Relaxed structures: In0.25Al0.125Ga0.625As/Al0.1875Ga0.8125As0.75P0.25 on GaAs(001)

Each layer is strained to the substrate's lattice, and an alloy is one quasirandom cell.

A superlattice of the two layers (Al9As42Ga32In7P6), relaxed in r2SCAN:
96
Lattice="7.9917 0 0 0 7.9917 0 0 0 34.2538" pbc="T T T"
Ga 0.009 4.014 0.732
Al 3.98 3.972 0.725
In 3.963 0.021 0.759
In 0.035 7.978 0.794
As 5.998 4.079 2.115
As 1.985 3.985 2.199
As 5.985 7.898 2.34
As 2.009 0.013 2.451
Al 1.971 2.062 3.747
In 6.022 2.058 3.737
Ga 1.989 5.931 3.724
Ga 6.008 5.927 3.718
As 4.001 5.882 5.108
As 3.902 2.111 5.192
As 0 5.971 5.183
As 0.093 2.003 5.29
In 3.986 7.972 6.646
Ga 0.011 4.011 6.652
Ga 3.985 4.015 6.654
Ga 0.014 7.964 6.664
As 5.995 4.002 8.045
As 1.997 4.015 8.061
As 6.084 -0.001 8.174
As 1.91 7.984 8.191
Ga 1.981 2.052 9.522
Ga 6.012 2.05 9.525
Ga 1.982 5.95 9.521
Ga 6.012 5.948 9.524
As 3.993 2.095 10.92
As 0.015 5.887 10.934
As 3.984 5.901 10.896
As 0.003 2.112 10.957
Al 3.973 4.016 12.431
In 0.024 7.981 12.442
In 3.972 7.979 12.435
Ga 0.02 4.017 12.472
As 5.982 4.089 13.827
As 2.008 3.994 13.934
As 5.993 7.894 14.012
As 1.999 0.008 14.102
Al 1.998 2.031 15.435
In 5.992 2.046 15.419
Ga 5.997 5.943 15.419
Ga 1.995 5.964 15.429
As 4 5.974 16.839
As 0.089 2.012 16.931
As 3.905 2.012 16.932
As 7.988 5.971 16.858
Ga 0.019 4.005 18.312
Ga 3.978 4.018 18.294
Ga 4.018 7.967 18.281
Ga 7.966 7.978 18.297
P 5.984 0.005 19.636
As 2.008 4.004 19.731
As 5.985 3.989 19.673
As 2.006 7.979 19.695
Al 5.949 1.946 21.036
Ga 5.99 6.045 20.998
Al 2.048 1.986 21.118
Ga 2.001 6.001 21.111
P 4.027 1.986 22.443
As 7.966 1.987 22.43
As 4.032 6.003 22.455
As 7.955 6.005 22.452
Ga 4.049 0.043 23.821
Ga 4.055 3.952 23.81
Ga 7.932 3.991 23.84
Ga 7.939 0.005 23.853
As 2.004 0.008 25.184
P 5.987 0.009 25.191
As 2.003 3.989 25.192
P 5.987 3.986 25.197
Ga 5.994 1.992 26.515
Ga 5.987 5.999 26.501
Al 1.997 1.986 26.596
Ga 2.003 6.006 26.585
As 4.022 1.978 27.953
As 7.965 1.978 27.956
As 4.023 6.013 27.955
As 7.964 6.012 27.958
Ga 4.015 3.996 29.316
Ga 7.971 3.989 29.329
Ga 4.055 0 29.399
Ga 7.931 0.007 29.411
As 2.005 3.971 30.693
As 5.985 3.982 30.742
As 2.005 0.019 30.765
P 5.984 0.009 30.803
Ga 2.003 5.962 32.087
Ga 5.989 6.008 32.109
Al 2.045 2.028 32.177
Al 5.946 1.982 32.163
P 3.997 2.085 33.533
As 7.99 2.074 33.516
As 0.017 5.924 33.485
As 3.979 5.91 33.5
